Relaxed crystal structures

In3GaP4 (P-43m), relaxed in r2SCAN+rVV10:
{"group": "P-43m", "cell": {"a": 5.772}, "sites": [["In", "3c", 0, 0.5, 0.5], ["Ga", "1a", 0, 0, 0], ["P", "4e", 0.2388, 0.2388, 0.2388]]}

CdAsP (I212121), relaxed in r2SCAN+rVV10:
{"group": "I2_12_12_1", "cell": {"a": 4.579, "b": 7.523, "c": 8.132}, "sites": [["Cd", "4a", 0.1333, 0, 0.25], ["As", "4b", 0.25, 0.5543, 0], ["P", "4c", 0, 0.25, 0.6717]]}

CdAsP (Pna21), relaxed in r2SCAN+rVV10:
{"group": "Pna2_1", "cell": {"a": 10.04, "b": 5.548, "c": 5.361}, "sites": [["Cd", "4a", 0.161, 0.1163, 0.26], ["P", "4a", 0.1239, 0.4384, 0.5966], ["As", "4a", 0.9934, 0.2601, 0.9055]]}

CdAsP (Pna21), relaxed in r2SCAN:
{"group": "Pna2_1", "cell": {"a": 10.072, "b": 5.579, "c": 5.392}, "sites": [["Cd", "4a", 0.1603, 0.1155, 0.26], ["P", "4a", 0.1238, 0.4381, 0.597], ["As", "4a", 0.9934, 0.2619, 0.9061]]}

Sr3AsP2 (P-62m), relaxed in r2SCAN+rVV10:
{"group": "P-62m", "cell": {"a": 8.131, "c": 6.073}, "sites": [["Sr", "3f", 0.3139, 0, 0], ["Sr", "3g", 0.6377, 0, 0.5], ["As", "2e", 0, 0, 0.2968], ["P", "4h", "1/3", "2/3", 0.1916]]}

InAl2P3 (Imm2), relaxed in r2SCAN+rVV10:
{"group": "Imm2", "cell": {"a": 11.88, "b": 3.956, "c": 5.594}, "sites": [["In", "2a", 0, 0, 0], ["Al", "4c", 0.3311, 0, 0.0011], ["P", "2b", 0, 0.5, 0.2802], ["P", "4c", 0.1755, 0, 0.7373]]}

InGa2P3 (Imm2), relaxed in r2SCAN+rVV10:
{"group": "Imm2", "cell": {"a": 11.852, "b": 3.94, "c": 5.592}, "sites": [["In", "2a", 0, 0, 0], ["Ga", "4c", 0.3309, 0, 0.0006], ["P", "2b", 0, 0.5, 0.28], ["P", "4c", 0.1754, 0, 0.7377]]}

In3GaP4 (I-42m), relaxed in r2SCAN+rVV10:
{"group": "I-42m", "cell": {"a": 5.774, "c": 11.526}, "sites": [["Ga", "2a", 0, 0, 0], ["In", "2b", 0, 0, 0.5], ["In", "4d", 0, 0.5, 0.25], ["P", "8i", 0.2364, 0.2364, 0.1195]]}
